Relaxed structures: Pmn21 Ag3PSe4(010) on F-43m GaAs(111)A

2 cells of Ag3PSe4(010) on 8 of GaAs(111)A, with [100] along [10-1]; the film is strained by +1.5% and +0.2% in the plane and −0.9% along its normal. The learned potential PET-MAD placed the film on the substrate, for up to three pairs of terminations. DFT then relaxed up to 6 Å on each side of the interface, with the rest of the substrate held and the rest of the film rigid, and the same atoms of each slab alone.

The interface (48 Ag, 56 As, 56 Ga, 16 P and 64 Se atoms), relaxed in r2SCAN+rVV10:
240
Lattice="7.9899 0 0 0 13.8389 0 0 0 64" pbc="T T F"
Ga 7.988 0.003 7.13
Ga 3.993 6.923 7.13
As 3.997 2.301 7.996
As 0.002 9.221 7.996
As 7.989 2.205 8.421
As 2.09 5.814 8.416
As 5.909 5.815 8.41
As 3.994 9.125 8.421
As 1.914 12.734 8.41
As 6.084 12.733 8.416
Ga 3.997 0.145 9.078
Ga 2.13 3.381 9.073
Ga 5.86 3.386 9.077
Ga 0.002 7.064 9.078
Ga 1.865 10.306 9.077
Ga 6.125 10.3 9.073
Ga 0.009 -0.001 9.639
Ga 4.004 6.918 9.639
As 1.994 3.462 11.603
As 5.996 3.461 11.606
As 0.001 6.913 11.605
As 2.001 10.381 11.606
As 5.989 10.381 11.603
As 3.996 13.832 11.605
As -0.001 -0.001 11.941
As 3.994 6.918 11.941
Ga 1.998 1.153 12.494
Ga 5.992 1.153 12.494
Ga 0 4.613 12.494
Ga 3.995 4.613 12.494
Ga 1.998 8.073 12.494
Ga 5.992 8.073 12.494
Ga 0 11.532 12.494
Ga 3.995 11.532 12.494
As 1.998 1.153 14.941
As 5.992 1.153 14.941
As 0 4.613 14.941
As 3.995 4.613 14.941
As 1.998 8.073 14.941
As 5.992 8.073 14.941
As 0 11.532 14.941
As 3.995 11.532 14.941
Ga 0 2.307 15.756
Ga 3.995 2.307 15.756
Ga 1.998 5.766 15.756
Ga 5.992 5.766 15.756
Ga 0 9.226 15.756
Ga 3.995 9.226 15.756
Ga 1.998 12.686 15.756
Ga 5.992 12.686 15.756
As 0 2.307 18.203
As 3.995 2.307 18.203
As 1.998 5.766 18.203
As 5.992 5.766 18.203
As 0 9.226 18.203
As 3.995 9.226 18.203
As 1.998 12.686 18.203
As 5.992 12.686 18.203
Ga 0 0 19.018
Ga 3.995 0 19.018
Ga 1.998 3.46 19.018
Ga 5.992 3.46 19.018
Ga 0 6.919 19.018
Ga 3.995 6.919 19.018
Ga 1.998 10.379 19.018
Ga 5.992 10.379 19.018
As 0 0 21.464
As 3.995 0 21.464
As 1.998 3.46 21.464
As 5.992 3.46 21.464
As 0 6.919 21.464
As 3.995 6.919 21.464
As 1.998 10.379 21.464
As 5.992 10.379 21.464
Ga 1.998 1.153 22.28
Ga 5.992 1.153 22.28
Ga 0 4.613 22.28
Ga 3.995 4.613 22.28
Ga 1.998 8.073 22.28
Ga 5.992 8.073 22.28
Ga 0 11.532 22.28
Ga 3.995 11.532 22.28
As 1.98 1.198 24.703
As 5.99 1.19 24.709
As 3.994 4.622 24.734
As 7.986 4.619 24.74
As 2.006 8.066 24.713
As 5.963 8.078 24.721
As 0.004 11.547 24.736
As 3.997 11.529 24.749
Ga 3.983 2.312 25.544
Ga 7.985 9.208 25.473
Ga 2.01 12.747 25.506
Ga 5.991 12.738 25.52
Ga 7.978 2.316 25.607
Ga 2.001 5.769 25.572
Ga 5.985 5.78 25.57
Ga 3.976 9.213 25.603
As 7.969 9.124 27.909
As 7.978 1.821 27.988
As 3.963 2.194 28.019
As 2.128 5.678 28.026
As 5.939 5.658 28.048
As 1.678 12.75 27.989
As 6.26 12.744 28.02
As 3.956 9.11 28.054
Ga 3.978 13.563 28.178
Ga 0.039 6.732 28.351
Ga 5.939 10.381 28.45
Ga 1.777 3.328 28.474
Ga 6.156 3.285 28.469
Ga 1.987 10.399 28.476
Ag 4.049 6.856 29.23
Ag 2.168 13.576 30.396
Ag 5.944 13.336 30.543
Se 5.984 3.539 31.011
Se 1.704 3.823 30.979
Se 6.021 10.51 30.986
Se 1.808 10.695 30.993
Ag 6.045 6.229 31.262
Se 0.3 7.489 31.486
Se 0.044 0.593 31.763
P 7.952 9.684 31.774
P 7.928 2.807 31.88
Ag 3.85 9.359 32.181
Se 4.003 0.03 32.282
Ag 3.678 2.631 32.292
Se 3.687 6.761 32.251
Se 7.923 10.498 33.84
Se 7.917 3.68 33.912
Ag 7.854 6.447 33.9
Ag 7.892 13.2 34.084
P 3.925 12.934 34.343
P 3.918 6.027 34.354
Se 3.939 10.722 34.49
Se 3.946 3.817 34.622
Ag 1.75 2.348 35.14
Ag 1.75 9.267 35.14
Ag 6.123 2.352 35.154
Ag 6.123 9.272 35.154
Se 2.107 6.705 35.47
Se 5.728 6.729 35.488
Se 2.107 13.625 35.47
Se 5.728 13.649 35.488
Se 1.737 3.261 37.659
Se 6.105 3.251 37.686
Se 1.737 10.18 37.659
Se 6.105 10.171 37.686
Ag 2.123 5.802 37.999
Ag 5.735 5.816 38.004
Ag 2.123 12.721 37.999
Ag 5.735 12.736 38.004
Se 7.93 0.33 38.719
Se 7.93 7.249 38.719
P 7.923 2.556 38.789
P 7.923 9.476 38.789
Ag 3.892 2.792 39.107
Ag 3.892 9.711 39.107
Se 3.921 0.058 39.455
Se 3.921 6.977 39.455
Se 7.925 3.516 40.797
Se 7.925 10.435 40.797
Ag 7.884 6.254 41.15
Ag 7.884 13.173 41.15
Se 3.94 3.794 41.535
P 3.925 6.02 41.462
Se 3.94 10.713 41.535
P 3.925 12.939 41.462
Ag 1.75 2.348 42.241
Ag 1.75 9.267 42.241
Ag 6.123 2.352 42.256
Ag 6.123 9.272 42.256
Se 2.107 6.705 42.572
Se 5.728 6.729 42.589
Se 2.107 13.625 42.572
Se 5.728 13.649 42.589
Se 1.737 3.261 44.76
Se 6.105 3.251 44.787
Se 1.737 10.18 44.76
Se 6.105 10.171 44.787
Ag 2.123 5.802 45.1
Ag 5.735 5.816 45.106
Ag 2.123 12.721 45.1
Ag 5.735 12.736 45.106
Se 7.93 0.33 45.821
Se 7.93 7.249 45.821
P 7.923 2.556 45.891
P 7.923 9.476 45.891
Ag 3.892 2.792 46.208
Ag 3.892 9.711 46.208
Se 3.921 0.058 46.556
Se 3.921 6.977 46.556
Se 7.925 3.516 47.898
Se 7.925 10.435 47.898
Ag 7.884 6.254 48.252
Ag 7.884 13.173 48.252
Se 3.94 3.794 48.636
P 3.925 6.02 48.563
Se 3.94 10.713 48.636
P 3.925 12.939 48.563
Ag 1.75 2.348 49.343
Ag 1.75 9.267 49.343
Ag 6.123 2.352 49.357
Ag 6.123 9.272 49.357
Se 2.107 6.705 49.673
Se 5.728 6.729 49.691
Se 2.107 13.625 49.673
Se 5.728 13.649 49.691
Se 1.737 3.261 51.862
Se 6.105 3.251 51.889
Se 1.737 10.18 51.862
Se 6.105 10.171 51.889
Ag 2.123 5.802 52.202
Ag 5.735 5.816 52.207
Ag 2.123 12.721 52.202
Ag 5.735 12.736 52.207
Se 7.925 0.33 52.882
Se 7.925 7.249 52.882
P 7.924 2.563 52.954
P 7.924 9.483 52.954
Ag 3.912 2.744 53.476
Ag 3.912 9.664 53.476
Se 3.921 6.899 53.722
Se 3.921 13.818 53.722
Se 7.919 3.534 54.946
Se 7.919 10.453 54.946
Ag 7.926 6.456 55.395
Ag 7.926 13.376 55.395
Ag 1.833 2.011 55.789
Ag 6.012 2.01 55.775
P 3.924 5.963 55.775
Ag 1.833 8.93 55.789
Ag 6.012 8.93 55.775
P 3.924 12.882 55.775
Se 3.922 3.732 55.941
Se 3.922 10.652 55.941
Se 2.138 6.663 56.908
Se 5.713 6.662 56.9
Se 2.138 13.583 56.908
Se 5.713 13.582 56.9

The strained slab of Pmn21 Ag3PSe4(010) alone (48 Ag, 16 P and 64 Se atoms), relaxed in r2SCAN+rVV10:
128
Lattice="7.9899 0 0 0 13.8389 0 0 0 40.32" pbc="T T F"
Se 6.117 3.14 6.949
Se 1.725 10.06 6.95
Se 1.724 3.152 6.95
Se 6.118 10.071 6.951
Se 7.924 0.233 7.936
Se 7.903 7.152 7.936
Ag 5.829 5.421 8.047
P 7.917 2.47 8.082
Ag 1.988 5.437 8.055
P 7.914 9.389 8.082
Ag 2.005 12.341 8.053
Ag 5.847 12.355 8.051
Ag 3.918 2.95 8.419
Ag 3.922 9.867 8.42
Se 3.921 0.037 8.881
Se 3.919 6.957 8.881
Se 7.92 3.394 10.135
Se 7.92 10.314 10.135
Ag 7.898 6.143 10.391
Ag 7.898 13.063 10.392
Se 3.932 3.736 10.945
P 3.92 5.972 10.87
Se 3.932 10.655 10.945
P 3.921 12.891 10.87
Ag 1.745 2.288 11.623
Ag 6.119 2.293 11.638
Ag 1.745 9.208 11.623
Ag 6.119 9.212 11.638
Se 2.103 6.646 11.954
Se 5.723 6.67 11.972
Se 2.103 13.566 11.954
Se 5.723 13.589 11.972
Se 1.733 3.202 14.143
Se 1.733 10.121 14.143
Se 6.101 3.192 14.169
Se 6.101 10.112 14.169
Ag 2.119 5.743 14.483
Ag 5.73 5.757 14.488
Ag 2.119 12.662 14.483
Ag 5.73 12.677 14.488
Se 7.926 0.271 15.203
Se 7.926 7.19 15.203
P 7.918 2.497 15.273
P 7.918 9.416 15.273
Ag 3.887 2.732 15.59
Ag 3.887 9.652 15.59
Se 3.917 6.918 15.939
Se 3.917 13.838 15.939
Se 7.92 3.457 17.28
Se 7.92 10.376 17.28
Ag 7.879 6.195 17.634
Ag 7.879 13.114 17.634
P 3.92 5.961 17.946
P 3.92 12.88 17.946
Se 3.935 3.735 18.018
Se 3.935 10.654 18.018
Ag 1.745 2.288 18.725
Ag 6.119 2.293 18.74
Ag 1.745 9.208 18.725
Ag 6.119 9.212 18.74
Se 2.103 6.646 19.055
Se 5.723 6.67 19.073
Se 2.103 13.566 19.055
Se 5.723 13.589 19.073
Se 1.733 3.202 21.244
Se 1.733 10.121 21.244
Se 6.101 3.192 21.271
Se 6.101 10.112 21.271
Ag 2.119 5.743 21.584
Ag 5.73 5.757 21.589
Ag 2.119 12.662 21.584
Ag 5.73 12.677 21.589
Se 7.926 0.271 22.304
Se 7.926 7.19 22.304
P 7.918 2.497 22.374
P 7.918 9.416 22.374
Ag 3.887 2.732 22.692
Ag 3.887 9.652 22.692
Se 3.917 6.918 23.04
Se 3.917 13.838 23.04
Se 7.92 3.457 24.382
Se 7.92 10.376 24.382
Ag 7.879 6.195 24.735
Ag 7.879 13.114 24.735
P 3.92 5.961 25.047
P 3.92 12.88 25.047
Se 3.935 3.735 25.12
Se 3.935 10.654 25.12
Ag 1.745 2.288 25.826
Ag 6.119 2.293 25.841
Ag 1.745 9.208 25.826
Ag 6.119 9.212 25.841
Se 2.103 6.646 26.157
Se 5.723 6.67 26.174
Se 2.103 13.566 26.157
Se 5.723 13.589 26.174
Se 1.733 3.202 28.345
Se 1.733 10.121 28.345
Se 6.101 3.192 28.372
Se 6.101 10.112 28.372
Ag 2.119 5.743 28.686
Ag 5.73 5.757 28.691
Ag 2.119 12.662 28.686
Ag 5.73 12.677 28.691
Se 7.92 0.27 29.366
P 7.919 2.504 29.437
Se 7.92 7.19 29.366
P 7.919 9.423 29.437
Ag 3.907 2.685 29.96
Ag 3.907 9.604 29.96
Se 3.917 6.839 30.206
Se 3.917 13.759 30.206
Se 7.915 3.474 31.43
Se 7.915 10.394 31.43
Ag 7.922 6.397 31.879
Ag 7.922 13.316 31.879
Ag 1.828 1.951 32.273
Ag 6.008 1.951 32.259
P 3.919 5.904 32.259
Ag 1.828 8.871 32.273
Ag 6.008 8.87 32.259
P 3.919 12.823 32.259
Se 3.917 3.673 32.425
Se 3.917 10.592 32.425
Se 2.134 6.604 33.392
Se 5.709 6.603 33.384
Se 2.134 13.523 33.392
Se 5.709 13.522 33.384

The interface (48 Ag, 56 As, 56 Ga, 16 P and 64 Se atoms), relaxed in r2SCAN+rVV10:
240
Lattice="7.9899 0 0 0 13.8389 0 0 0 64" pbc="T T F"
As 4.051 2.331 7.106
As 7.944 2.33 7.109
As 5.997 5.704 7.104
As 3.949 9.249 7.109
As 0.056 9.25 7.106
As 2.002 12.624 7.104
Ga 0.418 0.232 8.205
Ga 3.59 0.231 8.202
Ga 2.004 2.982 8.202
Ga 5.997 3.459 8.184
Ga 4.413 7.151 8.205
Ga 7.585 7.151 8.202
Ga 5.999 9.901 8.202
Ga 2.002 10.379 8.184
As 2 3.481 10.612
As 5.994 3.458 10.637
As 0.018 6.909 10.615
As 3.98 6.908 10.615
As 1.999 10.378 10.637
As 5.995 10.4 10.612
As 4.013 13.829 10.615
As 7.974 13.827 10.615
Ga 1.998 1.155 11.439
Ga 5.993 1.17 11.435
Ga 4.011 4.605 11.436
Ga 7.975 4.605 11.435
Ga 1.998 8.089 11.435
Ga 5.993 8.075 11.439
Ga 0.016 11.524 11.436
Ga 3.98 11.525 11.435
As 1.998 1.153 13.893
As 5.992 1.153 13.893
As 0 4.613 13.893
As 3.995 4.613 13.893
As 1.998 8.073 13.893
As 5.992 8.073 13.893
As 0 11.532 13.893
As 3.995 11.532 13.893
Ga 0 2.307 14.709
Ga 3.995 2.307 14.709
Ga 1.998 5.766 14.709
Ga 5.992 5.766 14.709
Ga 0 9.226 14.709
Ga 3.995 9.226 14.709
Ga 1.998 12.686 14.709
Ga 5.992 12.686 14.709
As 0 2.307 17.155
As 3.995 2.307 17.155
As 1.998 5.766 17.155
As 5.992 5.766 17.155
As 0 9.226 17.155
As 3.995 9.226 17.155
As 1.998 12.686 17.155
As 5.992 12.686 17.155
Ga 0 0 17.97
Ga 3.995 0 17.97
Ga 1.998 3.46 17.97
Ga 5.992 3.46 17.97
Ga 0 6.919 17.97
Ga 3.995 6.919 17.97
Ga 1.998 10.379 17.97
Ga 5.992 10.379 17.97
As 0 0 20.417
As 3.995 0 20.417
As 1.998 3.46 20.417
As 5.992 3.46 20.417
As 0 6.919 20.417
As 3.995 6.919 20.417
As 1.998 10.379 20.417
As 5.992 10.379 20.417
Ga 1.998 1.153 21.232
Ga 5.992 1.153 21.232
Ga 0 4.613 21.232
Ga 3.995 4.613 21.232
Ga 1.998 8.073 21.232
Ga 5.992 8.073 21.232
Ga 0 11.532 21.232
Ga 3.995 11.532 21.232
As 1.998 1.153 23.679
As 5.992 1.153 23.679
As 0 4.613 23.679
As 3.995 4.613 23.679
As 1.998 8.073 23.679
As 5.992 8.073 23.679
As 0 11.532 23.679
As 3.995 11.532 23.679
Ga 1.993 5.785 24.424
Ga 0.002 2.301 24.469
Ga 3.998 2.297 24.487
Ga 6.006 5.782 24.468
Ga 4.008 9.213 24.544
Ga 7.98 9.229 24.49
Ga 5.984 12.679 24.532
Ga 1.989 12.68 24.56
As 1.991 5.815 26.849
As 0.038 2.242 26.902
As 4.013 2.293 26.911
As 6.089 5.805 26.932
As 4.013 9.128 27.029
As 7.983 9.333 26.953
As 1.938 12.718 27.023
As 5.807 12.742 26.978
Ga 2.007 3.501 27.571
Ga 6.061 3.468 27.573
Ga 0.065 7.037 27.719
Ga 4.024 6.737 27.803
Ga 2.046 10.394 27.772
Ga 5.951 10.446 27.756
Ga 7.828 13.773 27.865
Ga 3.841 0.079 28.084
Se 2.047 3.946 29.937
As 7.703 1.045 30.028
Se 5.591 3.43 30.017
Ag 2.322 1.247 30.056
As 3.998 5.397 30.068
Se 2.014 9.813 30.078
Ag 0.597 7.723 30.311
Se 5.686 10.511 30.261
Ag 4.461 13.464 30.475
Ag 4.289 8.557 31.272
Se 6.582 6.615 31.358
P 7.239 4.41 31.49
P 7.394 11.32 31.689
Se 6.691 13.548 31.822
Ag 3.291 11.214 32.055
Se 2.495 7.047 32.419
Se 2.384 13.733 32.375
Ag 3.648 4.59 32.567
Se 6.349 3.677 33.464
Se 6.435 10.48 33.574
Ag 6.388 7.757 33.847
Ag 6.406 1.095 34.169
P 2.434 0.933 34.328
Se 2.339 3.17 34.3
P 2.421 7.986 34.419
Se 2.432 10.214 34.388
Ag 0.251 4.695 35.142
Ag 0.251 11.614 35.142
Ag 4.625 4.69 35.157
Ag 4.625 11.61 35.157
Se 0.608 0.337 35.473
Se 4.229 0.313 35.49
Se 4.229 7.232 35.49
Se 0.608 7.256 35.473
Se 0.238 3.781 37.662
Se 4.606 3.791 37.688
Se 0.238 10.701 37.662
Se 4.606 10.71 37.688
Ag 0.625 1.24 38.002
Ag 4.236 1.226 38.007
Ag 4.236 8.145 38.007
Ag 0.625 8.16 38.002
Se 6.431 6.712 38.722
Se 6.431 13.632 38.722
P 6.424 4.486 38.792
P 6.424 11.405 38.792
Ag 2.393 4.251 39.109
Ag 2.393 11.17 39.109
Se 2.422 0.065 39.458
Se 2.422 6.984 39.458
Se 6.426 3.526 40.8
Se 6.426 10.446 40.8
Ag 6.385 0.788 41.153
Ag 6.385 7.708 41.153
P 2.426 1.022 41.465
Se 2.441 3.248 41.537
P 2.426 7.942 41.465
Se 2.441 10.168 41.537
Ag 0.251 4.695 42.244
Ag 0.251 11.614 42.244
Ag 4.625 4.69 42.258
Ag 4.625 11.61 42.258
Se 0.608 0.337 42.574
Se 4.229 0.313 42.592
Se 4.229 7.232 42.592
Se 0.608 7.256 42.574
Se 0.238 3.781 44.763
Se 4.606 3.791 44.79
Se 0.238 10.701 44.763
Se 4.606 10.71 44.79
Ag 0.625 1.24 45.103
Ag 4.236 1.226 45.108
Ag 4.236 8.145 45.108
Ag 0.625 8.16 45.103
Se 6.431 6.712 45.824
Se 6.431 13.632 45.824
P 6.424 4.486 45.893
P 6.424 11.405 45.893
Ag 2.393 4.251 46.211
Ag 2.393 11.17 46.211
Se 2.422 0.065 46.559
Se 2.422 6.984 46.559
Se 6.426 3.526 47.901
Se 6.426 10.446 47.901
Ag 6.385 0.788 48.255
Ag 6.385 7.708 48.255
P 2.426 1.022 48.566
Se 2.441 3.248 48.639
P 2.426 7.942 48.566
Se 2.441 10.168 48.639
Ag 0.251 4.695 49.345
Ag 0.251 11.614 49.345
Ag 4.625 4.69 49.36
Ag 4.625 11.61 49.36
Se 0.608 0.337 49.676
Se 4.229 0.313 49.693
Se 4.229 7.232 49.693
Se 0.608 7.256 49.676
Se 0.238 3.781 51.864
Se 4.606 3.791 51.891
Se 0.238 10.701 51.864
Se 4.606 10.71 51.891
Ag 0.625 1.24 52.205
Ag 4.236 1.226 52.21
Ag 4.236 8.145 52.21
Ag 0.625 8.16 52.205
Se 6.426 6.713 52.884
Se 6.426 13.632 52.884
P 6.425 4.479 52.956
P 6.425 11.399 52.956
Ag 2.413 4.298 53.479
Ag 2.413 11.218 53.479
Se 2.422 0.144 53.725
Se 2.422 7.063 53.725
Se 6.421 3.508 54.949
Se 6.421 10.428 54.949
Ag 6.427 0.586 55.398
Ag 6.427 7.506 55.398
P 2.425 1.079 55.778
Ag 0.334 5.031 55.792
Ag 4.514 5.032 55.778
P 2.425 7.999 55.778
Ag 0.334 11.951 55.792
Ag 4.514 11.952 55.778
Se 2.423 3.31 55.944
Se 2.423 10.229 55.944
Se 0.64 0.379 56.91
Se 4.214 0.38 56.903
Se 0.64 7.298 56.91
Se 4.214 7.3 56.903
